Relaxed structures: Pbcm CaNb2O4(010) on P-3m1 TiS2(0001)

2 cells of CaNb2O4(010) on 6 of TiS2(0001), with [001] along [1-100]; the film is strained by +1.4% and +1.4% in the plane and −0.5% along its normal. The learned potential PET-MAD placed the film on the substrate, for up to three pairs of terminations. DFT then relaxed up to 6 Å on each side of the interface, with the rest of the substrate held and the rest of the film rigid, and the same atoms of each slab alone.

The interface (16 Ca, 32 Nb, 64 O, 48 S and 24 Ti atoms), relaxed in r2SCAN+rVV10:
184
Lattice="0 5.9101 0 -10.2365 0 0 0 0 60.48" pbc="T T F"
S -8.532 0.979 7.617
S -5.12 0.979 7.617
S -1.708 0.979 7.617
S -6.826 3.934 7.617
S -3.414 3.934 7.617
S -0.002 3.934 7.617
Ti -8.535 2.942 9.028
Ti -5.123 2.942 9.028
Ti -1.711 2.942 9.028
Ti -6.829 5.897 9.028
Ti -3.417 5.897 9.028
Ti -0.005 5.897 9.028
S -6.826 1.965 10.432
S -3.414 1.965 10.432
S -0.002 1.965 10.432
S -8.532 4.92 10.432
S -5.12 4.92 10.432
S -1.708 4.92 10.432
S -8.53 0.985 13.342
S -5.118 0.985 13.342
S -1.706 0.985 13.342
S -6.824 3.94 13.342
S -3.412 3.94 13.342
S 0 3.94 13.342
Ti -6.824 0 14.749
Ti -3.412 0 14.749
Ti 0 0 14.749
Ti -8.53 2.955 14.749
Ti -5.118 2.955 14.749
Ti -1.706 2.955 14.749
S -6.824 1.97 16.156
S -3.412 1.97 16.156
S 0 1.97 16.156
S -8.53 4.925 16.156
S -5.118 4.925 16.156
S -1.706 4.925 16.156
S -8.53 0.985 19.066
S -5.118 0.985 19.066
S -1.706 0.985 19.066
S -6.824 3.94 19.066
S -3.412 3.94 19.066
S 0 3.94 19.066
Ti -6.824 0 20.473
Ti -3.412 0 20.473
Ti 0 0 20.473
Ti -8.53 2.955 20.473
Ti -5.118 2.955 20.473
Ti -1.706 2.955 20.473
S -6.824 1.97 21.88
S -3.412 1.97 21.88
S 0 1.97 21.88
S -8.53 4.925 21.88
S -5.118 4.925 21.88
S -1.706 4.925 21.88
S -8.514 0.996 24.772
S -5.112 0.962 24.774
S -1.709 0.997 24.772
S -10.23 3.939 24.777
S -6.813 3.932 24.783
S -3.411 3.932 24.782
Ti -10.23 0.019 26.119
Ti -5.113 2.905 26.156
Ti -8.51 2.978 26.165
Ti -1.714 2.98 26.166
Ti -6.83 5.908 26.167
Ti -3.393 5.908 26.165
S -10.23 2.025 27.58
S -6.822 1.955 27.641
S -3.402 1.956 27.642
S -8.532 4.942 27.632
S -5.111 4.862 27.583
S -1.692 4.943 27.63
Ca -10.222 0.318 29.705
Ca -5.101 0.682 29.683
O -8.583 0.485 31.29
O -3.466 0.506 31.288
O -0.839 1.922 31.291
O -5.966 1.976 31.308
O -0.849 4.922 31.312
O -5.957 4.98 31.289
O -3.443 3.445 31.361
O -8.563 3.455 31.363
Nb -6.856 0.501 32.51
Nb -1.739 0.489 32.512
Nb -1.747 3.437 32.529
Nb -6.865 3.463 32.527
Nb -9.393 1.975 32.554
Nb -4.272 1.985 32.572
Nb -9.39 4.915 32.575
Nb -4.275 4.926 32.551
O -8.522 0.498 33.802
O -3.406 0.492 33.8
O -8.547 3.446 33.843
O -3.431 3.455 33.842
O -0.889 1.949 33.859
O -6.012 1.966 33.864
O -0.894 4.936 33.867
O -6.006 4.952 33.856
Ca -10.192 3.451 35.435
Ca -5.074 3.451 35.435
Ca -7.026 0.497 35.53
Ca -1.907 0.497 35.53
O -8.646 0.496 37.132
O -3.528 0.496 37.132
O -6.084 2.001 37.112
O -0.965 2.001 37.112
O -6.084 4.901 37.111
O -0.966 4.901 37.111
O -8.66 3.451 37.176
O -3.542 3.451 37.176
Nb -5.22 0.497 38.391
Nb -0.102 0.497 38.391
Nb -7.807 1.974 38.437
Nb -2.688 1.974 38.437
Nb -7.807 4.928 38.437
Nb -2.689 4.928 38.437
Nb -5.221 3.452 38.483
Nb -0.103 3.452 38.483
O -8.663 0.496 39.696
O -3.545 0.496 39.696
O -8.645 3.451 39.74
O -3.527 3.451 39.74
O -6.082 1.946 39.762
O -0.964 1.946 39.762
O -6.083 4.955 39.761
O -0.965 4.955 39.761
Ca -7.024 3.451 41.344
Ca -1.906 3.451 41.344
Ca -10.19 0.494 41.439
Ca -5.072 0.494 41.439
O -8.571 0.496 43.045
O -3.453 0.496 43.045
O -6.014 2 43.023
O -0.896 2 43.023
O -6.014 4.901 43.023
O -0.896 4.901 43.023
O -8.555 3.45 43.088
O -3.437 3.45 43.088
Nb -6.877 0.495 44.3
Nb -1.759 0.495 44.3
Nb -9.41 1.973 44.347
Nb -4.291 1.973 44.347
Nb -9.409 4.928 44.347
Nb -4.291 4.928 44.347
Nb -6.876 3.45 44.393
Nb -1.758 3.45 44.393
O -8.552 0.495 45.606
O -3.434 0.495 45.606
O -8.571 3.45 45.649
O -3.453 3.45 45.649
O -6.015 1.947 45.672
O -0.897 1.947 45.672
O -6.015 4.956 45.672
O -0.896 4.956 45.672
Ca -10.192 3.451 47.255
Ca -5.074 3.451 47.255
Ca -7.026 0.497 47.35
Ca -1.907 0.497 47.35
O -8.676 0.495 48.943
O -3.558 0.495 48.943
O -6.076 1.982 48.927
O -0.958 1.982 48.927
O -6.076 4.92 48.925
O -0.958 4.92 48.925
O -8.669 3.449 48.971
O -3.551 3.449 48.971
Nb -7.82 1.96 50.23
Nb -2.701 1.96 50.23
Nb -7.819 4.937 50.228
Nb -2.701 4.937 50.228
Nb -5.218 0.494 50.261
Nb -0.1 0.494 50.261
Nb -5.234 3.449 50.273
Nb -0.116 3.449 50.273
O -8.639 0.493 51.468
O -3.52 0.493 51.468
O -6.103 1.963 51.543
O -0.985 1.963 51.543
O -6.103 4.934 51.54
O -0.985 4.934 51.54
O -8.67 3.45 51.561
O -3.551 3.45 51.561
Ca -6.95 3.45 52.884
Ca -1.832 3.45 52.884

The strained slab of Pbcm CaNb2O4(010) alone (16 Ca, 32 Nb and 64 O atoms), relaxed in r2SCAN+rVV10:
112
Lattice="0 5.9101 0 -10.2365 0 0 0 0 36" pbc="T T F"
Ca -5.138 0.497 6.466
Ca -0.019 0.497 6.466
O -8.574 0.496 7.848
O -3.456 0.496 7.848
O -5.975 1.959 7.857
O -0.857 1.959 7.857
O -8.567 3.452 7.93
O -3.449 3.452 7.93
O -5.975 4.944 7.857
O -0.856 4.944 7.857
Nb -6.855 0.496 9.119
Nb -1.737 0.497 9.119
Nb -6.868 3.452 9.125
Nb -1.75 3.452 9.125
Nb -9.391 1.986 9.161
Nb -4.273 1.986 9.161
Nb -9.391 4.918 9.161
Nb -4.273 4.918 9.161
O -8.529 0.497 10.405
O -3.41 0.497 10.405
O -8.551 3.452 10.442
O -3.433 3.452 10.442
O -6.013 1.963 10.461
O -0.895 1.963 10.461
O -6.013 4.94 10.461
O -0.895 4.94 10.461
Ca -10.193 3.452 12.043
Ca -5.075 3.452 12.043
Ca -7.026 0.499 12.138
Ca -1.908 0.499 12.138
O -8.646 0.497 13.74
O -3.528 0.497 13.74
O -6.084 2.002 13.719
O -0.966 2.002 13.719
O -6.084 4.902 13.719
O -0.966 4.902 13.719
O -8.661 3.452 13.784
O -3.542 3.452 13.784
Nb -5.221 0.498 14.998
Nb -0.102 0.498 14.998
Nb -7.807 1.975 15.045
Nb -2.689 1.975 15.045
Nb -7.807 4.93 15.044
Nb -2.689 4.93 15.044
Nb -5.221 3.453 15.09
Nb -0.103 3.453 15.09
O -8.664 0.498 16.304
O -3.546 0.498 16.304
O -8.646 3.453 16.348
O -3.527 3.453 16.348
O -6.083 1.947 16.369
O -0.964 1.947 16.369
O -6.083 4.956 16.369
O -0.965 4.956 16.369
Ca -10.191 0.495 18.047
Ca -5.072 0.495 18.047
Ca -7.024 3.453 17.951
Ca -1.906 3.453 17.951
O -6.014 2.001 19.631
O -0.896 2.001 19.631
O -6.014 4.903 19.631
O -0.896 4.903 19.631
O -8.572 0.497 19.653
O -3.453 0.497 19.653
O -8.556 3.452 19.696
O -3.437 3.452 19.696
Nb -6.878 0.496 20.907
Nb -1.759 0.496 20.907
Nb -9.41 1.975 20.955
Nb -4.292 1.975 20.955
Nb -6.877 3.452 21.001
Nb -1.758 3.452 21.001
Nb -9.409 4.93 20.955
Nb -4.291 4.93 20.955
O -8.553 0.496 22.214
O -3.434 0.496 22.214
O -6.016 1.948 22.28
O -0.897 1.948 22.28
O -8.572 3.452 22.257
O -3.453 3.452 22.257
O -6.015 4.957 22.28
O -0.897 4.957 22.28
Ca -10.193 3.452 23.863
Ca -5.075 3.452 23.863
Ca -7.026 0.499 23.958
Ca -1.908 0.499 23.958
O -6.076 1.984 25.535
O -0.958 1.984 25.535
O -6.076 4.921 25.533
O -0.958 4.921 25.533
O -8.677 0.496 25.55
O -3.559 0.496 25.55
O -8.67 3.451 25.579
O -3.552 3.451 25.579
Nb -7.82 1.961 26.838
Nb -2.702 1.961 26.838
Nb -7.82 4.938 26.836
Nb -2.701 4.938 26.836
Nb -5.218 0.496 26.869
Nb -0.1 0.496 26.869
Nb -5.235 3.451 26.88
Nb -0.117 3.451 26.88
O -8.639 0.494 28.076
O -3.521 0.494 28.076
O -6.103 4.936 28.148
O -0.985 4.936 28.148
O -6.104 1.964 28.15
O -0.986 1.964 28.15
O -8.67 3.451 28.169
O -3.552 3.451 28.169
Ca -6.951 3.451 29.492
Ca -1.832 3.451 29.492

The interface (16 Ca, 32 Nb, 64 O, 48 S and 24 Ti atoms), relaxed in r2SCAN+rVV10:
184
Lattice="0 5.9101 0 -10.2365 0 0 0 0 60.48" pbc="T T F"
S -8.532 0.979 7.537
S -5.12 0.979 7.537
S -1.708 0.979 7.537
S -6.826 3.934 7.537
S -3.414 3.934 7.537
S -0.002 3.934 7.537
Ti -8.535 2.942 8.948
Ti -5.123 2.942 8.948
Ti -1.711 2.942 8.948
Ti -6.829 5.897 8.948
Ti -3.417 5.897 8.948
Ti -0.005 5.897 8.948
S -6.826 1.965 10.353
S -3.414 1.965 10.353
S -0.002 1.965 10.353
S -8.532 4.92 10.353
S -5.12 4.92 10.353
S -1.708 4.92 10.353
S -8.53 0.985 13.263
S -5.118 0.985 13.263
S -1.706 0.985 13.263
S -6.824 3.94 13.263
S -3.412 3.94 13.263
S 0 3.94 13.263
Ti -6.824 0 14.669
Ti -3.412 0 14.669
Ti 0 0 14.669
Ti -8.53 2.955 14.669
Ti -5.118 2.955 14.669
Ti -1.706 2.955 14.669
S -6.824 1.97 16.076
S -3.412 1.97 16.076
S 0 1.97 16.076
S -8.53 4.925 16.076
S -5.118 4.925 16.076
S -1.706 4.925 16.076
S -8.53 0.985 18.987
S -5.118 0.985 18.987
S -1.706 0.985 18.987
S -6.824 3.94 18.987
S -3.412 3.94 18.987
S 0 3.94 18.987
Ti -6.824 0 20.393
Ti -3.412 0 20.393
Ti 0 0 20.393
Ti -8.53 2.955 20.393
Ti -5.118 2.955 20.393
Ti -1.706 2.955 20.393
S -6.824 1.97 21.8
S -3.412 1.97 21.8
S 0 1.97 21.8
S -8.53 4.925 21.8
S -5.118 4.925 21.8
S -1.706 4.925 21.8
S -8.525 0.975 24.707
S -5.109 0.98 24.698
S -1.69 0.973 24.705
S -10.225 3.917 24.698
S -6.824 3.947 24.695
S -3.393 3.947 24.693
Ti -5.109 2.968 26.041
Ti -6.825 0.016 26.088
Ti -3.391 0.016 26.086
Ti -8.509 2.949 26.091
Ti -1.706 2.948 26.085
Ti -10.225 5.861 26.081
S -10.227 1.906 27.515
S -3.406 1.978 27.549
S -5.107 4.97 27.51
S -6.806 1.98 27.554
S -8.511 4.91 27.564
S -1.704 4.908 27.564
Ca -5.093 3.198 29.593
Ca -10.234 3.689 29.566
O -6.732 0.46 31.262
O -1.614 0.45 31.259
O -9.324 2.033 31.266
O -4.196 1.986 31.277
O -6.688 3.405 31.265
O -1.571 3.421 31.26
O -9.312 4.84 31.274
O -4.208 4.79 31.267
Nb -5.032 0.443 32.436
Nb -10.15 0.472 32.433
Nb -7.583 1.916 32.468
Nb -2.456 1.91 32.471
Nb -7.575 4.913 32.473
Nb -2.465 4.908 32.469
Nb -10.18 3.416 32.584
Nb -5.062 3.406 32.591
O -6.698 0.456 33.738
O -1.578 0.458 33.735
O -9.296 1.906 33.821
O -4.173 1.89 33.826
O -6.779 3.41 33.778
O -1.659 3.412 33.775
O -9.293 4.932 33.823
O -4.177 4.918 33.824
Ca -8.362 3.41 35.385
Ca -3.243 3.41 35.385
Ca -5.195 0.457 35.481
Ca -0.076 0.457 35.481
O -6.815 0.455 37.083
O -1.697 0.455 37.083
O -9.371 1.961 37.062
O -4.253 1.961 37.062
O -6.83 3.411 37.126
O -1.711 3.411 37.126
O -9.371 4.861 37.062
O -4.253 4.861 37.062
Nb -8.508 0.457 38.341
Nb -3.389 0.457 38.341
Nb -5.976 1.933 38.388
Nb -0.857 1.933 38.388
Nb -8.509 3.412 38.433
Nb -3.39 3.412 38.433
Nb -5.976 4.888 38.387
Nb -0.858 4.888 38.387
O -6.833 0.456 39.647
O -1.714 0.456 39.647
O -9.37 1.906 39.712
O -4.252 1.906 39.712
O -6.814 3.411 39.691
O -1.696 3.411 39.691
O -9.37 4.915 39.712
O -4.252 4.915 39.712
Ca -5.193 3.411 41.294
Ca -0.075 3.411 41.294
Ca -8.359 0.454 41.389
Ca -3.241 0.454 41.389
O -6.74 0.456 42.996
O -1.622 0.456 42.996
O -9.302 1.96 42.973
O -4.183 1.96 42.973
O -6.724 3.41 43.039
O -1.606 3.41 43.039
O -9.302 4.861 42.974
O -4.183 4.861 42.974
Nb -10.165 0.455 44.25
Nb -5.046 0.455 44.25
Nb -7.579 1.933 44.297
Nb -2.461 1.933 44.297
Nb -10.164 3.41 44.344
Nb -5.045 3.41 44.344
Nb -7.578 4.888 44.298
Nb -2.46 4.888 44.298
O -6.721 0.455 45.557
O -1.603 0.455 45.557
O -9.303 1.907 45.623
O -4.184 1.907 45.623
O -6.74 3.41 45.6
O -1.622 3.41 45.6
O -9.302 4.916 45.623
O -4.184 4.916 45.623
Ca -8.362 3.41 47.206
Ca -3.243 3.41 47.206
Ca -5.195 0.457 47.301
Ca -0.076 0.457 47.301
O -6.781 0.454 48.909
O -1.663 0.454 48.909
O -9.384 1.977 48.865
O -4.265 1.977 48.865
O -9.385 4.846 48.866
O -4.267 4.846 48.866
O -6.845 3.41 48.96
O -1.726 3.41 48.96
Nb -8.508 0.454 50.096
Nb -3.39 0.454 50.096
Nb -5.978 1.947 50.227
Nb -0.86 1.947 50.227
Nb -5.979 4.871 50.228
Nb -0.86 4.871 50.228
Nb -8.515 3.409 50.262
Nb -3.397 3.409 50.262
O -6.862 0.454 51.479
O -1.744 0.454 51.479
O -9.352 1.877 51.462
O -4.234 1.877 51.462
O -6.827 3.407 51.478
O -1.709 3.407 51.478
O -9.353 4.941 51.465
O -4.235 4.941 51.465
Ca -8.538 0.458 52.958
Ca -3.42 0.458 52.958

The strained slab of Pbcm CaNb2O4(010) alone (16 Ca, 32 Nb and 64 O atoms), relaxed in r2SCAN+rVV10:
112
Lattice="0 5.9101 0 -10.2365 0 0 0 0 38.4" pbc="T T F"
Ca -9.874 3.408 7.583
Ca -3.418 3.408 7.686
O -1.572 3.408 9.039
O -6.737 0.453 9.149
O -1.618 0.453 9.148
O -9.309 1.99 9.13
O -4.152 1.962 9.111
O -9.309 4.826 9.13
O -4.151 4.854 9.111
O -6.731 3.408 9.165
Nb -10.148 0.453 10.335
Nb -5.029 0.453 10.319
Nb -7.557 1.922 10.37
Nb -2.447 1.904 10.392
Nb -5.057 3.408 10.42
Nb -7.557 4.894 10.37
Nb -2.447 4.912 10.392
Nb -10.161 3.408 10.473
O -6.685 0.453 11.632
O -1.567 0.453 11.652
O -9.29 1.896 11.716
O -4.179 1.903 11.703
O -6.751 3.408 11.669
O -1.642 3.408 11.676
O -9.29 4.919 11.716
O -4.179 4.913 11.703
Ca -8.351 3.407 13.282
Ca -3.233 3.407 13.282
Ca -5.184 0.454 13.377
Ca -0.066 0.454 13.377
O -6.805 0.452 14.98
O -1.687 0.452 14.98
O -9.361 1.958 14.959
O -4.243 1.958 14.959
O -6.819 3.408 15.023
O -1.701 3.408 15.023
O -9.361 4.857 14.958
O -4.243 4.857 14.958
Nb -8.498 0.454 16.238
Nb -3.379 0.454 16.238
Nb -5.965 1.93 16.284
Nb -0.847 1.93 16.284
Nb -8.498 3.408 16.33
Nb -3.38 3.408 16.33
Nb -5.966 4.885 16.284
Nb -0.848 4.885 16.284
O -6.822 0.453 17.543
O -1.704 0.453 17.543
O -9.36 1.902 17.609
O -4.241 1.902 17.609
O -6.804 3.408 17.588
O -1.686 3.408 17.588
O -9.36 4.912 17.609
O -4.242 4.912 17.609
Ca -5.183 3.408 19.191
Ca -0.064 3.408 19.191
Ca -8.349 0.451 19.286
Ca -3.231 0.451 19.286
O -6.73 0.453 20.893
O -1.612 0.453 20.893
O -9.291 1.956 20.87
O -4.173 1.956 20.87
O -6.714 3.407 20.936
O -1.596 3.407 20.936
O -9.291 4.858 20.871
O -4.173 4.858 20.871
Nb -10.154 0.452 22.147
Nb -5.036 0.452 22.147
Nb -7.569 1.93 22.194
Nb -2.45 1.93 22.194
Nb -10.153 3.407 22.241
Nb -5.035 3.407 22.241
Nb -7.568 4.885 22.195
Nb -2.45 4.885 22.195
O -6.711 0.452 23.454
O -1.593 0.452 23.454
O -9.292 1.903 23.52
O -4.174 1.903 23.52
O -6.73 3.407 23.497
O -1.612 3.407 23.497
O -9.292 4.912 23.52
O -4.173 4.912 23.52
Ca -8.351 3.407 25.103
Ca -3.233 3.407 25.103
Ca -5.184 0.454 25.198
Ca -0.066 0.454 25.198
O -6.771 0.45 26.805
O -1.653 0.45 26.805
O -9.373 1.973 26.762
O -4.255 1.973 26.762
O -9.375 4.843 26.763
O -4.257 4.843 26.763
O -6.834 3.407 26.857
O -1.716 3.407 26.857
Nb -8.498 0.451 27.992
Nb -3.379 0.451 27.992
Nb -5.967 1.943 28.123
Nb -0.849 1.943 28.123
Nb -5.968 4.867 28.125
Nb -0.85 4.867 28.125
Nb -8.505 3.406 28.159
Nb -3.386 3.406 28.159
O -6.852 0.451 29.376
O -1.733 0.451 29.376
O -9.342 1.874 29.359
O -4.224 1.874 29.359
O -6.817 3.404 29.375
O -1.699 3.404 29.375
O -9.343 4.938 29.361
O -4.225 4.938 29.361
Ca -8.528 0.455 30.855
Ca -3.409 0.455 30.855
